Relaxed point defects in SbAsNAc3 (Pnma)

Each is one defect in a periodic cell, named by the atoms that it adds and removes. Nearby atoms may have rearranged, and its site needn't be the most stable one. Unless it was free, the lattice is the bulk crystal's, which may come from another functional.

One interstitial N atom (Ac36As12N13Sb12, charge +1), loosely relaxed in r2SCAN+rVV10:
73
Lattice="-12.3547 0 0 0 0 -13.5361 0 -13.704 0" pbc="T T T"
Sb -4.008 -12.655 -13.385
Sb -3.936 -8.002 -13.439
Sb -3.998 -3.342 -13.403
N -3.597 -1.152 -13.344
Ac -10.807 -12.564 -12.464
Ac -10.791 -7.995 -12.468
Ac -10.803 -3.428 -12.469
Ac -7.027 -7.99 -11.556
Ac -7.069 -12.574 -11.51
Ac -7.07 -3.412 -11.514
As -0.107 -10.27 -11.015
As -0.109 -5.717 -11.02
As -0.096 -1.146 -11.005
Ac -3.31 -10.261 -10.761
Ac -3.314 -5.725 -10.765
Ac -3.295 -1.136 -10.755
N -9.307 -12.56 -10.662
N -9.275 -8 -10.68
N -9.307 -3.43 -10.662
N -3.087 -12.513 -9.598
N -3.104 -7.996 -9.61
N -3.093 -3.475 -9.607
Ac -9.506 -10.271 -9.471
Ac -9.501 -5.721 -9.483
Ac -9.525 -1.141 -9.464
As -6.282 -10.274 -9.292
As -6.281 -5.713 -9.29
As -6.293 -1.145 -9.283
Ac -0.824 -12.545 -8.74
Ac -0.831 -7.992 -8.731
Ac -0.83 -3.443 -8.744
Ac -4.624 -12.554 -7.821
Ac -4.63 -7.993 -7.813
Ac -4.623 -3.437 -7.822
Sb -10.108 -12.565 -6.893
Sb -10.11 -7.995 -6.905
Sb -10.104 -3.432 -6.889
Sb -2.238 -1.147 -6.681
Sb -2.236 -10.263 -6.626
Sb -2.237 -5.723 -6.627
Ac -7.734 -10.285 -5.715
Ac -7.731 -5.711 -5.715
Ac -7.722 -1.14 -5.706
Ac -11.489 -10.284 -4.802
Ac -11.495 -5.713 -4.799
Ac -11.501 -1.143 -4.783
As -6.054 -12.555 -4.264
As -6.055 -3.437 -4.266
As -6.053 -7.998 -4.243
Ac -2.827 -12.584 -4.086
Ac -2.828 -3.413 -4.08
Ac -2.837 -8.001 -4.038
N -9.235 -10.269 -3.918
N -9.237 -5.72 -3.921
N -9.243 -1.149 -3.923
N -3.037 -1.143 -2.925
N -3.085 -10.303 -2.82
N -3.084 -5.691 -2.817
Ac -9.021 -12.575 -2.727
Ac -9.036 -7.995 -2.719
Ac -9.015 -3.427 -2.717
As -12.227 -12.532 -2.551
As -12.223 -3.461 -2.552
As -12.258 -8.005 -2.525
Ac -5.366 -10.29 -2.062
Ac -5.367 -5.711 -2.061
Ac -5.269 -1.146 -2.008
Ac -1.513 -10.299 -1.087
Ac -1.504 -5.704 -1.09
Ac -1.517 -1.144 -1.073
Sb -8.403 -10.287 -0.131
Sb -8.401 -5.704 -0.131
Sb -8.408 -1.141 -0.131

One interstitial N atom (Ac36As12N13Sb12, charge +3), relaxed in r2SCAN+rVV10:
73
Lattice="-12.3547 0 0 0 0 -13.5361 0 -13.704 0" pbc="T T T"
Sb -8.509 -10.375 -13.534
Sb -8.511 -1.046 -13.53
Sb -3.845 -12.567 -13.429
Sb -3.948 -8.001 -13.414
Sb -3.952 -3.415 -13.41
Ac -11.102 -12.568 -12.813
Ac -10.825 -7.959 -12.49
Ac -10.823 -3.468 -12.496
Ac -6.67 -12.563 -11.726
Ac -6.991 -7.959 -11.626
Ac -6.995 -3.46 -11.625
As -12.341 -10.327 -10.973
As -0.096 -5.711 -10.99
As -12.347 -1.102 -10.983
N -9.442 -12.569 -10.857
Ac -3.249 -10.257 -10.823
Ac -3.305 -5.711 -10.823
Ac -3.244 -1.153 -10.81
N -9.27 -7.919 -10.699
N -9.273 -3.501 -10.698
N -8.779 -12.54 -9.881
N -3.103 -12.559 -9.642
N -3.09 -8.011 -9.623
N -3.087 -3.413 -9.626
Ac -9.49 -5.711 -9.466
As -6.288 -10.293 -9.415
Ac -9.485 -9.926 -9.389
Ac -9.497 -1.489 -9.402
As -6.299 -1.132 -9.407
As -6.28 -5.709 -9.348
Ac -0.845 -12.567 -8.71
Ac -0.862 -7.967 -8.705
Ac -0.861 -3.449 -8.71
Ac -4.629 -12.559 -7.869
Ac -4.655 -7.998 -7.876
Ac -4.648 -3.417 -7.872
Sb -10.082 -12.566 -6.972
Sb -10.13 -7.97 -6.841
Sb -10.128 -3.449 -6.846
Sb -2.254 -10.273 -6.653
Sb -2.285 -5.709 -6.662
Sb -2.249 -1.148 -6.646
Ac -7.72 -10.29 -5.677
Ac -7.729 -5.71 -5.686
Ac -7.717 -1.125 -5.682
Ac -11.513 -10.291 -4.775
Ac -11.514 -1.129 -4.776
Ac -11.546 -5.708 -4.746
As -6.08 -12.556 -4.215
As -6.101 -7.994 -4.225
As -6.096 -3.427 -4.229
Ac -2.898 -12.564 -4.081
Ac -2.894 -7.97 -4.091
Ac -2.887 -3.442 -4.099
N -9.252 -10.294 -3.902
N -9.27 -5.71 -3.898
N -9.251 -1.12 -3.905
N -3.125 -10.272 -2.889
N -3.085 -5.704 -2.882
N -3.13 -1.151 -2.883
Ac -9 -12.565 -2.72
Ac -9.05 -7.979 -2.719
Ac -9.053 -3.442 -2.725
As -12.256 -8.002 -2.544
As -12.255 -3.415 -2.537
As -12.241 -12.56 -2.447
Ac -5.35 -10.26 -2.015
Ac -5.336 -5.713 -1.993
Ac -5.359 -1.163 -2.018
Ac -1.615 -10.218 -1.122
Ac -1.575 -5.711 -1.094
Ac -1.609 -1.199 -1.123
Sb -8.421 -5.711 -0.176

One interstitial N atom (Ac36As12N13Sb12, charge -1), loosely relaxed in r2SCAN+rVV10:
73
Lattice="-12.3547 0 0 0 0 -13.5361 0 -13.704 0" pbc="T T T"
Sb -3.901 -12.557 -13.435
Sb -3.915 -7.996 -13.426
Sb -3.897 -3.428 -13.436
Ac -10.804 -7.993 -12.475
Ac -10.929 -12.731 -12.427
Ac -10.928 -3.253 -12.43
N -0.276 -1.138 -12.446
Ac -7.026 -3.405 -11.65
Ac -7.025 -12.579 -11.649
Ac -7.027 -7.993 -11.617
As -0.088 -10.296 -10.992
As -0.088 -5.69 -10.996
Ac -3.289 -10.292 -10.851
Ac -3.289 -5.693 -10.851
Ac -3.083 -1.138 -10.904
N -9.223 -12.603 -10.706
N -9.259 -7.993 -10.726
N -9.223 -3.382 -10.707
As -12.296 -1.144 -10.558
N -3.021 -12.555 -9.637
Ac -9.46 -10.325 -9.56
N -3.076 -7.995 -9.649
Ac -9.458 -5.664 -9.563
N -3.023 -3.432 -9.64
As -6.249 -10.291 -9.365
As -6.25 -5.701 -9.368
Ac -9.344 -1.141 -9.435
As -6.149 -1.143 -9.438
Ac -0.827 -7.992 -8.769
Ac -0.823 -12.479 -8.629
Ac -0.824 -3.51 -8.629
Ac -4.605 -12.586 -7.92
Ac -4.625 -7.994 -7.899
Ac -4.604 -3.404 -7.92
Sb -10.091 -7.991 -6.968
Sb -10.066 -12.558 -6.901
Sb -10.063 -3.428 -6.905
Sb -2.273 -10.238 -6.623
Sb -2.28 -5.746 -6.624
Sb -2.223 -1.144 -6.645
Ac -7.718 -10.266 -5.715
Ac -7.718 -5.718 -5.713
Ac -7.703 -1.139 -5.663
Ac -11.503 -10.257 -4.826
Ac -11.504 -5.726 -4.824
Ac -11.491 -1.142 -4.817
As -6.086 -12.54 -4.239
As -6.081 -7.993 -4.22
As -6.087 -3.44 -4.232
Ac -2.879 -12.588 -4.068
Ac -2.875 -7.99 -4.05
Ac -2.879 -3.398 -4.069
N -9.256 -10.255 -3.948
N -9.257 -5.729 -3.947
N -9.249 -1.141 -3.927
N -3.133 -1.142 -2.956
N -3.094 -10.275 -2.856
N -3.094 -5.712 -2.854
Ac -9.049 -12.544 -2.732
Ac -9.032 -7.994 -2.725
Ac -9.048 -3.445 -2.729
As -12.245 -12.539 -2.617
As -12.253 -7.993 -2.572
As -12.242 -3.45 -2.608
Ac -5.334 -10.293 -1.97
Ac -5.334 -5.697 -1.969
Ac -5.299 -1.139 -1.987
Ac -1.539 -10.293 -1.112
Ac -1.538 -5.694 -1.11
Ac -1.461 -1.138 -1.085
Sb -8.423 -1.14 -0.199
Sb -8.478 -10.293 -0.149
Sb -8.472 -5.692 -0.147

One interstitial N atom (Ac36As12N13Sb12, charge -3), relaxed in r2SCAN+rVV10:
73
Lattice="-12.3547 0 0 0 0 -13.5361 0 -13.704 0" pbc="T T T"
Sb -3.631 -12.4 -13.453
Sb -3.637 -3.59 -13.452
Sb -3.889 -7.993 -13.38
Ac -10.789 -12.567 -12.446
Ac -10.763 -7.994 -12.433
Ac -10.793 -3.421 -12.443
N -5.754 -1.141 -12.333
Ac -6.908 -12.816 -11.651
Ac -6.914 -3.166 -11.653
Ac -6.987 -7.992 -11.592
As -0.067 -10.263 -10.962
As -0.066 -5.723 -10.96
Ac -3.615 -1.14 -10.97
As -0.155 -1.141 -11.035
Ac -3.298 -10.271 -10.826
Ac -3.297 -5.714 -10.821
N -9.282 -12.608 -10.684
N -9.218 -7.995 -10.718
N -9.289 -3.374 -10.682
N -3.171 -12.564 -9.643
N -3.065 -7.996 -9.612
N -3.172 -3.422 -9.644
Ac -9.4 -10.353 -9.53
Ac -9.398 -5.637 -9.535
Ac -9.502 -1.141 -9.47
As -6.227 -10.271 -9.339
As -6.227 -5.717 -9.342
As -6.383 -1.144 -8.966
Ac -0.913 -12.627 -8.817
Ac -0.918 -3.361 -8.815
Ac -0.814 -7.993 -8.734
Ac -4.613 -7.993 -7.87
Ac -4.646 -12.545 -7.831
Ac -4.647 -3.445 -7.831
Sb -10.055 -7.99 -6.973
Sb -10.107 -12.555 -6.93
Sb -10.104 -3.434 -6.932
Sb -2.245 -10.309 -6.652
Sb -2.246 -5.677 -6.649
Sb -2.291 -1.14 -6.571
Ac -7.711 -10.287 -5.684
Ac -7.712 -5.701 -5.683
Ac -7.645 -1.141 -5.658
Ac -11.507 -10.28 -4.886
Ac -11.513 -5.708 -4.886
Ac -11.505 -1.141 -4.872
As -6.089 -7.994 -4.213
As -6.129 -12.55 -4.113
Ac -2.884 -7.993 -4.123
As -6.129 -3.439 -4.113
N -9.269 -10.248 -3.963
N -9.272 -5.736 -3.963
N -9.286 -1.143 -3.963
Ac -2.95 -12.649 -3.941
Ac -2.95 -3.335 -3.942
N -3.069 -10.21 -2.871
N -3.069 -5.777 -2.871
Ac -9.084 -12.58 -2.757
Ac -9.083 -3.413 -2.75
As -12.287 -12.53 -2.675
As -12.227 -7.994 -2.687
Ac -9.054 -7.993 -2.74
As -12.284 -3.454 -2.672
N -3.065 -1.143 -2.691
Ac -5.286 -10.266 -1.938
Ac -5.288 -5.724 -1.939
Ac -5.318 -1.141 -1.349
Ac -1.466 -10.219 -1.164
Ac -1.466 -5.766 -1.166
Ac -1.406 -1.139 -1.051
Sb -8.786 -1.143 -0.28
Sb -8.409 -10.302 -0.149
Sb -8.406 -5.686 -0.145

One interstitial N atom (Ac36As12N13Sb12, charge +2, atomic moments summing to 0.6 μB), relaxed in r2SCAN+rVV10:
73
Lattice="-12.3547 0 0 0 0 -13.5361 0 -13.704 0" pbc="T T T"
Sb -3.919 -12.558 -13.412
Sb -3.934 -8 -13.416
Sb -3.939 -3.418 -13.412
Ac -11.03 -12.565 -12.725
Ac -10.819 -7.963 -12.504
Ac -10.818 -3.461 -12.509
Ac -6.764 -12.558 -11.658
Ac -6.986 -7.962 -11.615
Ac -6.991 -3.455 -11.612
As -0.033 -10.3 -11.003
As -0.092 -5.711 -11.009
As -0.038 -1.127 -11.011
Ac -3.277 -10.252 -10.821
Ac -3.304 -5.708 -10.838
Ac -3.278 -1.161 -10.822
N -9.534 -12.568 -10.724
N -9.264 -7.93 -10.716
N -9.269 -3.491 -10.714
N -8.826 -12.561 -9.729
N -3.096 -12.562 -9.642
N -3.085 -7.99 -9.628
N -3.088 -3.428 -9.63
Ac -9.486 -5.712 -9.481
As -6.266 -10.262 -9.393
Ac -9.495 -9.997 -9.428
Ac -9.502 -1.422 -9.435
As -6.272 -1.153 -9.386
As -6.274 -5.708 -9.341
Ac -0.847 -12.563 -8.734
Ac -0.851 -7.98 -8.729
Ac -0.854 -3.438 -8.735
Ac -4.621 -12.559 -7.872
Ac -4.638 -7.993 -7.869
Ac -4.638 -3.425 -7.868
Sb -10.089 -12.565 -6.95
Sb -10.127 -7.971 -6.87
Sb -10.117 -3.447 -6.862
Sb -2.262 -5.708 -6.664
Sb -2.246 -10.281 -6.646
Sb -2.245 -1.139 -6.645
Ac -7.727 -10.281 -5.7
Ac -7.731 -5.712 -5.698
Ac -7.724 -1.133 -5.697
Ac -11.512 -10.283 -4.779
Ac -11.537 -5.714 -4.767
Ac -11.517 -1.135 -4.782
As -6.075 -12.559 -4.233
As -6.089 -7.999 -4.24
As -6.091 -3.421 -4.245
Ac -2.877 -12.563 -4.085
Ac -2.877 -7.983 -4.091
Ac -2.881 -3.435 -4.09
N -9.25 -10.294 -3.917
N -9.266 -5.708 -3.914
N -9.253 -1.125 -3.917
N -3.115 -10.285 -2.878
N -3.08 -5.711 -2.881
N -3.116 -1.137 -2.874
Ac -9.01 -12.566 -2.717
Ac -9.04 -7.987 -2.733
Ac -9.036 -3.435 -2.727
As -12.245 -12.561 -2.46
As -12.256 -8.004 -2.537
As -12.252 -3.416 -2.536
Ac -5.354 -10.268 -2.007
Ac -5.339 -5.709 -2.004
Ac -5.357 -1.159 -2.008
Ac -1.604 -10.245 -1.103
Ac -1.567 -5.709 -1.092
Ac -1.602 -1.173 -1.099
Sb -8.416 -5.71 -0.189
Sb -8.486 -10.35 -0.03
Sb -8.483 -1.063 -0.026

One interstitial As atom (Ac36As13N12Sb12, charge +1), loosely relaxed in r2SCAN+rVV10:
73
Lattice="-12.3547 0 0 0 0 -13.5361 0 -13.704 0" pbc="T T T"
Sb -3.889 -12.525 -13.441
Sb -3.934 -7.997 -13.427
Sb -3.894 -3.455 -13.443
As -5.197 -1.136 -13.02
Ac -10.81 -12.564 -12.469
Ac -10.787 -7.996 -12.477
Ac -10.813 -3.422 -12.471
Ac -7.049 -12.604 -11.455
Ac -7.031 -7.996 -11.54
Ac -7.048 -3.379 -11.456
As -0.119 -10.268 -11.03
As -0.123 -5.722 -11.037
As -0.111 -1.141 -11.008
Ac -3.34 -10.258 -10.765
Ac -3.341 -5.729 -10.766
N -9.303 -12.57 -10.655
N -9.288 -7.993 -10.68
N -9.305 -3.419 -10.656
Ac -3.281 -1.14 -10.565
N -3.112 -12.502 -9.565
N -3.122 -7.995 -9.599
N -3.111 -3.486 -9.568
Ac -9.513 -10.271 -9.487
Ac -9.516 -5.715 -9.484
Ac -9.555 -1.145 -9.459
As -6.3 -10.27 -9.269
As -6.303 -5.72 -9.265
As -6.34 -1.146 -9.093
Ac -0.842 -7.993 -8.752
Ac -0.835 -12.52 -8.728
Ac -0.837 -3.471 -8.731
Ac -4.642 -12.517 -7.753
Ac -4.632 -7.992 -7.799
Ac -4.64 -3.474 -7.753
Sb -10.141 -12.547 -6.876
Sb -10.152 -7.993 -6.91
Sb -10.142 -3.435 -6.874
Sb -2.227 -1.145 -6.677
Sb -2.217 -10.251 -6.617
Sb -2.215 -5.739 -6.613
Ac -7.761 -1.14 -5.792
Ac -7.768 -10.238 -5.738
Ac -7.767 -5.747 -5.737
Ac -11.5 -10.266 -4.775
Ac -11.5 -5.72 -4.775
Ac -11.489 -1.141 -4.757
As -6.044 -12.483 -4.39
As -6.043 -3.501 -4.389
As -6.06 -7.993 -4.254
Ac -2.795 -12.524 -4.069
Ac -2.797 -3.462 -4.067
Ac -2.841 -7.995 -4.044
N -9.246 -10.259 -3.908
N -9.244 -5.727 -3.907
N -9.215 -1.14 -3.913
N -3.067 -1.143 -2.921
N -3.057 -10.283 -2.826
N -3.06 -5.701 -2.823
Ac -9.02 -12.555 -2.734
Ac -9.016 -7.993 -2.697
Ac -9.017 -3.434 -2.728
As -12.246 -12.554 -2.506
As -12.243 -7.99 -2.507
As -12.238 -3.431 -2.501
Ac -5.424 -1.142 -2.419
Ac -5.344 -10.274 -2.048
Ac -5.346 -5.714 -2.047
Ac -1.504 -10.25 -1.057
Ac -1.506 -5.737 -1.059
Ac -1.6 -1.143 -1.089
Sb -8.385 -10.304 -0.115
Sb -8.387 -5.687 -0.106
Sb -8.514 -1.142 -0.148

One interstitial As atom (Ac36As13N12Sb12, charge +3), relaxed in r2SCAN+rVV10:
73
Lattice="-12.3547 0 0 0 0 -13.5361 0 -13.704 0" pbc="T T T"
Sb -4.078 -12.629 -13.49
Sb -4.062 -3.364 -13.499
Sb -3.956 -7.997 -13.426
As -5.468 -1.146 -12.892
Ac -10.79 -12.536 -12.466
Ac -10.786 -7.992 -12.498
Ac -10.781 -3.446 -12.471
Ac -7.05 -7.991 -11.529
Ac -7.042 -12.51 -11.312
Ac -7.036 -3.471 -11.315
As -0.146 -10.289 -11.082
As -0.146 -5.699 -11.083
As -0.122 -1.143 -11.088
Ac -3.375 -10.249 -10.753
Ac -3.37 -5.739 -10.76
N -9.315 -7.993 -10.665
N -9.321 -12.584 -10.63
N -9.317 -3.404 -10.633
Ac -3.317 -1.143 -10.585
N -3.138 -12.507 -9.586
N -3.13 -7.992 -9.609
N -3.135 -3.477 -9.586
Ac -9.569 -10.247 -9.462
Ac -9.572 -5.739 -9.464
Ac -9.594 -1.142 -9.422
As -6.331 -10.235 -9.195
As -6.33 -5.749 -9.203
As -6.371 -1.148 -9.05
Ac -0.851 -12.536 -8.756
Ac -0.84 -7.992 -8.779
Ac -0.851 -3.449 -8.758
Ac -4.612 -7.991 -7.757
Ac -4.628 -12.534 -7.729
Ac -4.625 -3.46 -7.727
Sb -10.164 -12.545 -6.864
Sb -10.175 -7.997 -6.906
Sb -10.159 -3.443 -6.86
Sb -2.21 -1.144 -6.679
Sb -2.195 -10.245 -6.631
Sb -2.188 -5.743 -6.631
Ac -7.754 -10.229 -5.781
Ac -7.756 -5.756 -5.78
Ac -7.786 -1.136 -5.809
Ac -11.495 -10.261 -4.779
Ac -11.494 -5.726 -4.775
Ac -11.477 -1.139 -4.725
As -6.009 -12.477 -4.423
As -6.01 -3.509 -4.428
As -6.039 -7.994 -4.295
Ac -2.737 -12.505 -4.095
Ac -2.738 -3.484 -4.098
Ac -2.818 -7.998 -4.04
N -9.223 -10.252 -3.924
N -9.22 -5.734 -3.922
N -9.202 -1.141 -3.896
N -3.016 -1.14 -2.959
Ac -8.977 -12.501 -2.779
N -3.048 -10.307 -2.815
N -3.047 -5.679 -2.819
Ac -8.977 -3.482 -2.778
Ac -8.995 -7.994 -2.704
As -12.242 -7.995 -2.476
Ac -5.364 -1.145 -2.519
As -12.197 -12.561 -2.428
As -12.203 -3.425 -2.443
Ac -5.357 -10.252 -2.079
Ac -5.352 -5.739 -2.085
Ac -1.582 -1.143 -1.079
Ac -1.502 -10.247 -1.042
Ac -1.501 -5.742 -1.043
Sb -8.094 -1.13 -0.211
Sb -8.376 -10.315 -0.107
Sb -8.37 -5.673 -0.108

One interstitial As atom (Ac36As13N12Sb12, charge -1), loosely relaxed in r2SCAN+rVV10:
73
Lattice="-12.3547 0 0 0 0 -13.5361 0 -13.704 0" pbc="T T T"
Sb -3.929 -12.596 -13.385
Sb -3.933 -7.988 -13.388
Sb -3.921 -3.439 -13.366
Ac -10.823 -12.582 -12.462
Ac -10.821 -7.998 -12.462
Ac -10.816 -3.44 -12.459
Ac -7.044 -12.577 -11.602
Ac -7.046 -8.006 -11.602
Ac -7.042 -3.438 -11.59
As -0.091 -10.291 -11.003
As -0.111 -5.697 -11.006
As -0.114 -1.18 -11.003
Ac -3.307 -10.288 -10.853
Ac -3.315 -5.715 -10.817
Ac -3.32 -1.161 -10.818
N -9.296 -12.592 -10.687
N -9.295 -7.991 -10.686
N -9.286 -3.441 -10.684
N -3.052 -12.534 -9.627
N -3.051 -8.05 -9.628
N -3.112 -3.439 -9.62
Ac -9.478 -10.294 -9.487
As -6.284 -10.29 -9.477
Ac -9.497 -5.723 -9.483
Ac -9.494 -1.161 -9.483
As -6.3 -5.71 -9.362
As -6.298 -1.17 -9.365
Ac -0.802 -12.62 -8.799
Ac -0.8 -7.955 -8.802
Ac -0.867 -3.438 -8.717
Ac -4.666 -12.577 -7.904
Ac -4.663 -8.011 -7.904
Ac -4.659 -3.439 -7.864
Sb -10.059 -12.55 -6.893
Sb -10.072 -8.028 -6.896
Sb -10.152 -3.44 -6.906
Sb -2.307 -5.742 -6.662
Sb -2.306 -1.13 -6.661
Sb -1.837 -10.285 -6.604
As -4.344 -10.296 -5.88
Ac -7.763 -5.731 -5.652
Ac -7.766 -1.146 -5.653
Ac -7.621 -10.295 -5.629
Ac -11.56 -5.757 -4.808
Ac -11.56 -1.121 -4.809
Ac -11.414 -10.291 -4.742
As -6.116 -3.435 -4.213
Ac -2.9 -3.438 -4.064
As -6.191 -12.675 -4.039
Ac -2.922 -12.523 -4.05
Ac -2.923 -8.06 -4.047
As -6.195 -7.913 -4.042
N -9.186 -10.292 -3.859
N -9.33 -5.707 -3.923
N -9.332 -1.174 -3.922
N -3.102 -5.7 -2.854
N -3.108 -1.176 -2.854
Ac -9.052 -12.596 -2.683
N -3.096 -10.289 -2.748
Ac -9.052 -7.995 -2.684
Ac -9.102 -3.441 -2.728
As -12.295 -3.439 -2.574
As -12.28 -12.569 -2.537
As -12.275 -8.01 -2.535
Ac -5.345 -5.713 -1.954
Ac -5.356 -10.297 -1.915
Ac -5.349 -1.169 -1.948
Ac -1.562 -5.726 -1.101
Ac -1.564 -1.155 -1.105
Ac -1.533 -10.289 -1.044
Sb -8.48 -10.291 -0.121
Sb -8.461 -5.702 -0.143
Sb -8.472 -1.176 -0.139

One interstitial As atom (Ac36As13N12Sb12, charge +2, atomic moments summing to 0.5 μB), loosely relaxed in r2SCAN+rVV10:
73
Lattice="-12.3547 0 0 0 0 -13.5361 0 -13.704 0" pbc="T T T"
Sb -3.992 -12.58 -13.457
Sb -3.983 -3.401 -13.458
Sb -3.949 -7.997 -13.414
As -5.385 -1.14 -12.966
Ac -10.79 -12.552 -12.465
Ac -10.788 -7.991 -12.486
Ac -10.787 -3.434 -12.469
Ac -7.03 -7.993 -11.534
Ac -7.032 -12.547 -11.37
Ac -7.031 -3.434 -11.372
As -0.137 -10.282 -11.059
As -0.142 -5.704 -11.06
As -0.121 -1.144 -11.061
Ac -3.369 -10.255 -10.762
Ac -3.365 -5.733 -10.762
N -9.295 -7.994 -10.674
N -9.307 -12.579 -10.637
N -9.307 -3.409 -10.637
Ac -3.323 -1.14 -10.602
N -3.124 -12.51 -9.576
N -3.119 -7.994 -9.602
N -3.123 -3.472 -9.578
Ac -9.548 -10.258 -9.473
Ac -9.551 -5.729 -9.476
Ac -9.586 -1.142 -9.43
As -6.319 -10.253 -9.216
As -6.322 -5.733 -9.222
As -6.365 -1.147 -9.061
Ac -0.832 -7.992 -8.768
Ac -0.838 -12.544 -8.747
Ac -0.842 -3.446 -8.749
Ac -4.623 -7.99 -7.781
Ac -4.633 -12.535 -7.739
Ac -4.631 -3.461 -7.739
Sb -10.152 -12.543 -6.869
Sb -10.165 -7.996 -6.903
Sb -10.15 -3.443 -6.869
Sb -2.219 -1.145 -6.679
Sb -2.206 -10.247 -6.633
Sb -2.2 -5.74 -6.634
Ac -7.757 -10.236 -5.761
Ac -7.754 -5.748 -5.759
Ac -7.77 -1.138 -5.812
Ac -11.503 -10.27 -4.775
Ac -11.504 -5.715 -4.774
Ac -11.491 -1.14 -4.744
As -6.02 -12.479 -4.413
As -6.013 -3.506 -4.417
As -6.044 -7.996 -4.277
Ac -2.756 -12.517 -4.095
Ac -2.755 -3.474 -4.097
Ac -2.825 -7.997 -4.04
N -9.235 -10.257 -3.919
N -9.235 -5.733 -3.92
N -9.21 -1.141 -3.92
N -3.046 -1.143 -2.943
Ac -8.987 -12.53 -2.762
N -3.047 -10.299 -2.83
N -3.052 -5.688 -2.83
Ac -8.984 -3.459 -2.762
Ac -8.996 -7.993 -2.697
As -12.22 -12.56 -2.461
As -12.234 -7.992 -2.488
As -12.217 -3.423 -2.464
Ac -5.4 -1.143 -2.467
Ac -5.342 -10.266 -2.058
Ac -5.344 -5.725 -2.06
Ac -1.602 -1.142 -1.074
Ac -1.512 -10.251 -1.046
Ac -1.513 -5.738 -1.048
Sb -8.288 -1.137 -0.158
Sb -8.384 -10.307 -0.113
Sb -8.38 -5.679 -0.107

One interstitial Sb atom (Ac36As12N12Sb13, charge +1), relaxed in r2SCAN+rVV10:
73
Lattice="-12.3547 0 0 0 0 -13.5361 0 -13.704 0" pbc="T T T"
Sb -3.905 -12.593 -13.371
Sb -3.895 -7.965 -13.366
Sb -4.017 -3.428 -13.425
Ac -10.473 -3.428 -12.633
Ac -10.761 -12.541 -12.495
Ac -10.763 -8.016 -12.487
Sb -1.313 -3.431 -12.061
Ac -7.007 -12.548 -11.527
Ac -7.003 -8 -11.526
Ac -6.913 -3.422 -11.449
As -0.093 -10.283 -11.004
As -0.059 -5.724 -11.01
As -0.087 -1.127 -11.01
Ac -3.323 -10.278 -10.794
N -9.275 -12.578 -10.693
N -9.272 -7.98 -10.691
Ac -3.406 -5.748 -10.655
N -9.176 -3.426 -10.671
Ac -3.41 -1.096 -10.661
N -3.111 -12.543 -9.558
N -3.109 -8.014 -9.558
Ac -9.497 -10.28 -9.481
Ac -9.491 -5.691 -9.479
Ac -9.496 -1.16 -9.479
N -3.26 -3.424 -9.406
As -6.281 -10.278 -9.271
As -6.313 -5.751 -9.216
As -6.32 -1.098 -9.212
Ac -0.844 -12.541 -8.701
Ac -0.843 -8.009 -8.704
Ac -0.969 -3.422 -8.659
Ac -4.637 -12.523 -7.757
Ac -4.636 -8.04 -7.758
Ac -4.766 -3.426 -7.675
Sb -10.106 -12.553 -6.911
Sb -10.105 -8.003 -6.908
Sb -10.113 -3.425 -6.908
Sb -2.206 -10.28 -6.605
Sb -2.259 -5.736 -6.621
Sb -2.258 -1.116 -6.613
Ac -7.715 -10.278 -5.706
Ac -7.714 -5.726 -5.722
Ac -7.715 -1.12 -5.721
Ac -11.478 -10.28 -4.77
Ac -11.485 -5.714 -4.802
Ac -11.483 -1.132 -4.8
As -6.039 -8.005 -4.252
As -6.048 -3.424 -4.257
As -6.039 -12.546 -4.246
Ac -2.817 -3.424 -4.053
Ac -2.824 -12.545 -4.028
Ac -2.819 -8.004 -4.038
N -9.216 -10.277 -3.914
N -9.22 -5.724 -3.931
N -9.218 -1.127 -3.927
N -3.033 -5.713 -2.863
N -3.039 -1.152 -2.862
N -3.045 -10.276 -2.818
Ac -8.986 -3.428 -2.783
Ac -9.005 -12.562 -2.724
Ac -9.004 -7.992 -2.722
As -12.203 -3.423 -2.621
As -12.216 -12.546 -2.517
As -12.214 -8.008 -2.521
Ac -5.292 -10.273 -1.951
Ac -5.296 -5.742 -2.023
Ac -5.3 -1.117 -2.024
Ac -1.479 -5.716 -1.101
Ac -1.484 -1.136 -1.101
Ac -1.526 -10.275 -1.027
Sb -8.404 -10.273 -0.118
Sb -8.293 -5.729 -0.147
Sb -8.309 -1.119 -0.141
